Relaxed structures from a DFT study of the reaction C2H2(g) → C2H2* (addition to dangling bonds; one C atom bonds to each site) at two top atoms that surface each other across a trough (bare Ge and bare Ge) on otherwise H-covered Si(110)

They can include metastable forms and reference structures, such as a clean host or a free molecule. Learned potentials proposed many of the starting structures, and made any amorphous part.

A slab (Ge2H22Si58), relaxed in r2SCAN+rVV10 with the first 24 atoms held:
82
Lattice="11.5311 0 0 0 10.8716 0 0 0 22.5" pbc="T T F"
H 0 0.499 6
H 3.844 0.499 6
H 7.687 0.499 6
H 1.922 3.578 6
H 5.766 3.578 6
H 9.609 3.578 6
H 0 5.934 6
H 3.844 5.934 6
H 7.687 5.934 6
H 1.922 9.014 6
H 5.766 9.014 6
H 9.609 9.014 6
Si 0 1.359 7.217
Si 3.844 1.359 7.217
Si 7.687 1.359 7.217
Si 1.922 2.718 7.217
Si 5.766 2.718 7.217
Si 9.609 2.718 7.217
Si 0 6.795 7.217
Si 3.844 6.795 7.217
Si 7.687 6.795 7.217
Si 1.922 8.154 7.217
Si 5.766 8.154 7.217
Si 9.609 8.154 7.217
Si 3.844 -0.001 9.135
Si 1.921 4.076 9.131
Si 5.765 4.08 9.121
Si 9.609 4.077 9.132
Si -0.001 5.435 9.131
Si 3.844 5.432 9.121
Si 7.688 5.437 9.131
Si 1.921 9.515 9.132
Si 5.765 9.514 9.135
Si 9.61 9.514 9.128
Si 7.689 10.87 9.132
Si 11.53 10.87 9.128
Si 0 1.35 11.049
Si 1.918 2.709 11.045
Si 5.771 2.71 11.031
Si 3.837 6.803 11.031
Si 7.691 6.804 11.045
Si 9.608 8.163 11.049
Si 3.845 1.356 11.061
Si 7.691 1.358 11.053
Si 9.613 2.717 11.051
Si 11.527 6.796 11.051
Si 1.917 8.155 11.053
Si 5.764 8.156 11.061
Si 5.768 4.102 12.926
Si 3.843 5.405 12.922
Si 7.683 0.019 12.989
Si 1.915 4.064 12.96
Si 9.608 4.076 12.97
Si 0.001 5.436 12.969
Si 7.693 5.448 12.96
Si 1.926 9.497 12.987
Si 5.767 9.517 12.987
Si 9.606 9.519 12.975
Si 0.002 10.866 12.976
Si 3.842 10.87 12.989
Si 3.816 1.384 14.905
Si 7.668 1.405 14.909
Si 11.516 1.367 14.881
Si 1.897 2.715 14.883
Si 9.604 2.717 14.887
Ge 5.724 2.791 14.894
Ge 3.883 6.733 14.877
Si 0.003 6.795 14.886
Si 7.713 6.796 14.883
Si 1.936 8.111 14.909
Si 5.796 8.131 14.903
Si 9.623 8.146 14.88
H 3.833 0.509 16.115
H 7.667 0.519 16.112
H 11.52 0.493 16.094
H 1.895 3.604 16.085
H 9.629 3.6 16.093
H 7.713 5.91 16.086
H 11.511 5.913 16.093
H 1.943 8.995 16.114
H 5.775 9.004 16.115
H 9.619 9.019 16.094

A slab (Ge2H22Si58), relaxed in r2SCAN+rVV10 with the first 24 atoms held:
82
Lattice="11.5311 0 0 0 10.8716 0 0 0 22.5" pbc="T T F"
H 0 0.499 6
H 3.844 0.499 6
H 7.687 0.499 6
H 1.922 3.578 6
H 5.766 3.578 6
H 9.609 3.578 6
H 0 5.934 6
H 3.844 5.934 6
H 7.687 5.934 6
H 1.922 9.014 6
H 5.766 9.014 6
H 9.609 9.014 6
Si 0 1.359 7.217
Si 3.844 1.359 7.217
Si 7.687 1.359 7.217
Si 1.922 2.718 7.217
Si 5.766 2.718 7.217
Si 9.609 2.718 7.217
Si 0 6.795 7.217
Si 3.844 6.795 7.217
Si 7.687 6.795 7.217
Si 1.922 8.154 7.217
Si 5.766 8.154 7.217
Si 9.609 8.154 7.217
Si 3.844 -0.001 9.133
Si 7.688 -0.001 9.131
Si 1.923 4.076 9.13
Si 5.765 4.079 9.126
Si 9.609 4.079 9.129
Si 0.001 5.434 9.129
Si 3.844 5.434 9.126
Si 7.687 5.436 9.13
Si 1.922 9.513 9.132
Si 5.765 9.513 9.134
Si 9.61 9.514 9.129
Si -0.001 10.87 9.128
Si 7.691 1.363 11.049
Si 11.529 1.358 11.045
Si 1.92 2.714 11.047
Si 5.767 2.715 11.042
Si 9.611 2.721 11.048
Si 3.842 6.797 11.042
Si 7.689 6.799 11.046
Si 11.529 6.792 11.048
Si 9.611 8.155 11.045
Si 3.844 1.358 11.056
Si 1.919 8.15 11.05
Si 5.765 8.155 11.057
Si 7.693 0.005 12.969
Si 11.528 0.002 12.966
Si 1.917 4.069 12.965
Si 5.769 4.095 12.951
Si 9.609 4.077 12.969
Si 0.001 5.436 12.97
Si 3.84 5.419 12.952
Si 7.692 5.444 12.965
Si 1.915 9.507 12.971
Si 5.77 9.518 12.978
Si 9.612 9.511 12.967
Si 3.84 10.865 12.977
Si 3.807 1.354 14.901
Si 7.717 1.358 14.9
Si 11.527 1.364 14.878
Si 1.907 2.713 14.883
Ge 5.759 2.698 14.872
Si 9.618 2.716 14.884
Ge 3.851 6.81 14.877
Si 7.701 6.8 14.883
Si 11.523 6.797 14.884
Si 9.613 8.148 14.879
Si 1.895 8.153 14.9
Si 5.8 8.158 14.901
H 3.809 0.476 16.109
H 7.72 0.475 16.104
H 11.526 0.49 16.091
H 1.906 3.593 16.091
H 9.626 3.589 16.096
H 7.702 5.919 16.09
H 11.515 5.923 16.097
H 1.892 9.036 16.105
H 5.799 9.036 16.109
H 9.614 9.022 16.091

A slab (Ge2H22Si58), relaxed in r2SCAN+rVV10 with the first 24 atoms held:
82
Lattice="11.5311 0 0 0 10.8716 0 0 0 27.5" pbc="T T F"
H 0 0.499 6
H 3.844 0.499 6
H 7.687 0.499 6
H 1.922 3.578 6
H 5.766 3.578 6
H 9.609 3.578 6
H 0 5.934 6
H 3.844 5.934 6
H 7.687 5.934 6
H 1.922 9.014 6
H 5.766 9.014 6
H 9.609 9.014 6
Si 0 1.359 7.217
Si 3.844 1.359 7.217
Si 7.687 1.359 7.217
Si 1.922 2.718 7.217
Si 5.766 2.718 7.217
Si 9.609 2.718 7.217
Si 0 6.795 7.217
Si 3.844 6.795 7.217
Si 7.687 6.795 7.217
Si 1.922 8.154 7.217
Si 5.766 8.154 7.217
Si 9.609 8.154 7.217
Si 3.844 -0.001 9.135
Si 1.921 4.076 9.131
Si 5.765 4.08 9.121
Si 9.609 4.077 9.132
Si -0.001 5.435 9.131
Si 3.844 5.432 9.121
Si 7.688 5.437 9.131
Si 1.921 9.515 9.132
Si 5.765 9.514 9.135
Si 9.61 9.514 9.128
Si 7.689 10.87 9.132
Si 11.53 10.87 9.128
Si 0 1.35 11.049
Si 1.918 2.709 11.045
Si 5.771 2.71 11.031
Si 3.837 6.803 11.031
Si 7.691 6.804 11.045
Si 9.608 8.163 11.049
Si 3.845 1.356 11.061
Si 7.691 1.358 11.053
Si 9.613 2.717 11.051
Si 11.527 6.796 11.051
Si 1.917 8.155 11.053
Si 5.764 8.156 11.061
Si 5.768 4.102 12.926
Si 3.843 5.405 12.922
Si 7.683 0.019 12.989
Si 1.915 4.064 12.96
Si 9.608 4.076 12.97
Si 0.001 5.436 12.969
Si 7.693 5.448 12.96
Si 1.926 9.497 12.987
Si 5.767 9.517 12.987
Si 9.606 9.519 12.975
Si 0.002 10.866 12.976
Si 3.842 10.87 12.989
Si 3.816 1.384 14.905
Si 7.668 1.405 14.909
Si 11.516 1.367 14.881
Si 1.897 2.716 14.883
Si 9.604 2.718 14.887
Ge 5.724 2.791 14.894
Ge 3.883 6.733 14.877
Si 0.003 6.795 14.886
Si 7.713 6.796 14.883
Si 1.936 8.111 14.909
Si 5.796 8.131 14.903
Si 9.623 8.146 14.881
H 3.833 0.509 16.115
H 7.667 0.519 16.112
H 11.52 0.493 16.094
H 1.895 3.604 16.085
H 9.629 3.6 16.093
H 7.713 5.91 16.087
H 11.511 5.913 16.093
H 1.943 8.995 16.114
H 5.775 9.004 16.115
H 9.62 9.019 16.094

A slab (Ge2H22Si58), relaxed in r2SCAN+rVV10 with the first 24 atoms held:
82
Lattice="11.5311 0 0 0 10.8716 0 0 0 27.5" pbc="T T F"
H 0 0.499 6
H 3.844 0.499 6
H 7.687 0.499 6
H 1.922 3.578 6
H 5.766 3.578 6
H 9.609 3.578 6
H 0 5.934 6
H 3.844 5.934 6
H 7.687 5.934 6
H 1.922 9.014 6
H 5.766 9.014 6
H 9.609 9.014 6
Si 0 1.359 7.217
Si 3.844 1.359 7.217
Si 7.687 1.359 7.217
Si 1.922 2.718 7.217
Si 5.766 2.718 7.217
Si 9.609 2.718 7.217
Si 0 6.795 7.217
Si 3.844 6.795 7.217
Si 7.687 6.795 7.217
Si 1.922 8.154 7.217
Si 5.766 8.154 7.217
Si 9.609 8.154 7.217
Si 3.844 0 9.134
Si 7.687 -0.001 9.132
Si 1.923 4.076 9.13
Si 5.765 4.079 9.125
Si 9.609 4.079 9.129
Si 0.001 5.434 9.129
Si 3.844 5.434 9.125
Si 7.687 5.436 9.13
Si 1.922 9.514 9.132
Si 5.765 9.513 9.134
Si 9.61 9.514 9.128
Si -0.001 10.87 9.129
Si 7.69 1.363 11.05
Si 11.529 1.359 11.045
Si 1.92 2.714 11.047
Si 5.767 2.716 11.043
Si 9.611 2.721 11.048
Si 3.842 6.797 11.042
Si 7.689 6.799 11.047
Si 11.529 6.791 11.048
Si 1.919 8.15 11.05
Si 9.611 8.154 11.045
Si 3.844 1.358 11.057
Si 5.765 8.155 11.057
Si 7.694 0.005 12.97
Si 11.528 0.002 12.966
Si 1.918 4.069 12.966
Si 5.769 4.094 12.951
Si 9.609 4.077 12.97
Si 0.001 5.436 12.97
Si 3.84 5.419 12.951
Si 7.692 5.444 12.966
Si 1.915 9.507 12.969
Si 5.77 9.519 12.978
Si 9.612 9.51 12.965
Si 3.839 10.865 12.978
Si 3.81 1.355 14.901
Si 7.714 1.359 14.899
Si 11.527 1.365 14.879
Si 1.908 2.712 14.883
Ge 5.759 2.702 14.874
Si 9.617 2.715 14.884
Ge 3.851 6.812 14.874
Si 7.701 6.8 14.883
Si 11.523 6.798 14.884
Si 9.613 8.148 14.878
Si 1.895 8.154 14.899
Si 5.8 8.158 14.901
H 3.813 0.477 16.11
H 7.715 0.476 16.104
H 11.526 0.489 16.091
H 1.907 3.593 16.091
H 9.625 3.589 16.096
H 7.703 5.92 16.092
H 11.516 5.924 16.097
H 1.893 9.037 16.103
H 5.797 9.036 16.109
H 9.615 9.024 16.09

A slab (C2Ge2H24Si58), relaxed in r2SCAN+rVV10 with the first 24 atoms held:
86
Lattice="11.5311 0 0 0 10.8716 0 0 0 27.5" pbc="T T F"
H 0 0.499 6
H 3.844 0.499 6
H 7.687 0.499 6
H 1.922 3.578 6
H 5.766 3.578 6
H 9.609 3.578 6
H 0 5.934 6
H 3.844 5.934 6
H 7.687 5.934 6
H 1.922 9.014 6
H 5.766 9.014 6
H 9.609 9.014 6
Si 0 1.359 7.217
Si 3.844 1.359 7.217
Si 7.687 1.359 7.217
Si 1.922 2.718 7.217
Si 5.766 2.718 7.217
Si 9.609 2.718 7.217
Si 0 6.795 7.217
Si 3.844 6.795 7.217
Si 7.687 6.795 7.217
Si 1.922 8.154 7.217
Si 5.766 8.154 7.217
Si 9.609 8.154 7.217
Si 0 0 9.129
Si 3.844 0 9.132
Si 7.687 0 9.131
Si 1.924 4.078 9.129
Si 5.765 4.076 9.131
Si 9.608 4.08 9.128
Si 0 5.433 9.128
Si 3.845 5.435 9.127
Si 7.686 5.436 9.131
Si 1.922 9.513 9.132
Si 5.765 9.512 9.133
Si 9.609 9.514 9.128
Si 7.689 1.366 11.047
Si 11.53 1.367 11.042
Si 1.923 2.719 11.047
Si 9.609 2.725 11.048
Si 3.843 6.795 11.047
Si 7.69 6.796 11.05
Si 11.529 6.789 11.046
Si 1.918 8.146 11.048
Si 9.612 8.153 11.043
Si 3.844 1.358 11.053
Si 5.766 2.72 11.054
Si 5.766 8.152 11.055
Si 7.695 0.005 12.963
Si 11.529 0.012 12.961
Si 1.921 4.073 12.968
Si 5.77 4.086 12.969
Si 9.607 4.079 12.972
Si 0.001 5.436 12.97
Si 3.843 5.426 12.966
Si 7.689 5.446 12.975
Si 1.911 9.511 12.96
Si 5.77 9.518 12.969
Si 9.615 9.519 12.955
Si 3.836 10.858 12.966
Si 3.811 1.334 14.881
Si 7.723 1.339 14.892
Si -0.001 1.37 14.879
Si 1.919 2.708 14.88
Ge 5.766 2.689 14.916
Si 9.614 2.714 14.885
Ge 3.843 6.84 14.878
Si 7.708 6.817 14.885
Si 11.52 6.805 14.88
Si 1.884 8.169 14.896
Si 5.803 8.171 14.9
Si 9.617 8.164 14.868
H 3.808 0.465 16.097
H 7.744 0.452 16.096
H 11.528 0.491 16.088
H 1.93 3.586 16.091
H 9.615 3.588 16.098
H 11.51 5.936 16.096
H 7.731 5.957 16.103
H 9.624 9.039 16.081
H 1.876 9.055 16.098
H 5.802 9.056 16.103
C 5.705 3.785 16.57
H 4.982 4.606 16.555
C 6.458 3.521 17.589
H 7.225 2.822 17.887

A slab (C2Ge2H24Si58), relaxed in r2SCAN+rVV10 with the first 24 atoms held:
86
Lattice="11.5311 0 0 0 10.8716 0 0 0 27.5" pbc="T T F"
H 0 0.499 6
H 3.844 0.499 6
H 7.687 0.499 6
H 1.922 3.578 6
H 5.766 3.578 6
H 9.609 3.578 6
H 0 5.934 6
H 3.844 5.934 6
H 7.687 5.934 6
H 1.922 9.014 6
H 5.766 9.014 6
H 9.609 9.014 6
Si 0 1.359 7.217
Si 3.844 1.359 7.217
Si 7.687 1.359 7.217
Si 1.922 2.718 7.217
Si 5.766 2.718 7.217
Si 9.609 2.718 7.217
Si 0 6.795 7.217
Si 3.844 6.795 7.217
Si 7.687 6.795 7.217
Si 1.922 8.154 7.217
Si 5.766 8.154 7.217
Si 9.609 8.154 7.217
Si 0 -0.001 9.128
Si 3.845 0 9.132
Si 7.686 0 9.131
Si 1.924 4.079 9.127
Si 5.765 4.076 9.132
Si 9.608 4.08 9.128
Si 0.001 5.432 9.127
Si 3.845 5.435 9.128
Si 7.685 5.436 9.13
Si 1.923 9.513 9.132
Si 5.765 9.512 9.133
Si 9.609 9.514 9.127
Si 0 1.368 11.039
Si 7.688 1.366 11.046
Si 1.924 2.719 11.044
Si 9.609 2.724 11.047
Si 3.843 6.793 11.049
Si 7.687 6.795 11.05
Si 11.529 6.789 11.045
Si 1.918 8.147 11.048
Si 9.611 8.15 11.04
Si 3.845 1.36 11.053
Si 5.767 2.722 11.057
Si 5.765 8.152 11.055
Si 9.617 9.523 12.946
Si 7.694 0.004 12.96
Si 11.53 0.013 12.956
Si 1.919 4.072 12.966
Si 5.768 4.084 12.977
Si 9.608 4.078 12.971
Si 0 5.437 12.969
Si 3.843 5.424 12.971
Si 7.689 5.442 12.975
Si 1.912 9.511 12.961
Si 5.77 9.517 12.971
Si 3.836 10.859 12.966
Si 3.795 1.328 14.886
Si 7.712 1.34 14.888
Si 11.52 1.366 14.876
Si 1.905 2.707 14.876
Ge 5.745 2.683 14.926
Si 9.605 2.711 14.881
Ge 3.845 6.83 14.889
Si 7.719 6.833 14.87
Si 11.524 6.807 14.878
Si 1.89 8.169 14.896
Si 5.802 8.17 14.904
Si 9.628 8.176 14.86
H 3.774 0.447 16.095
H 7.73 0.46 16.095
H 11.522 0.487 16.085
H 1.9 3.589 16.083
H 9.604 3.585 16.095
H 11.505 5.941 16.096
H 7.776 5.987 16.1
H 9.627 9.047 16.075
H 1.875 9.055 16.098
H 5.809 9.055 16.107
C 5.716 3.754 16.599
H 6.516 4.483 16.705
C 4.812 3.558 17.506
H 3.941 2.944 17.681
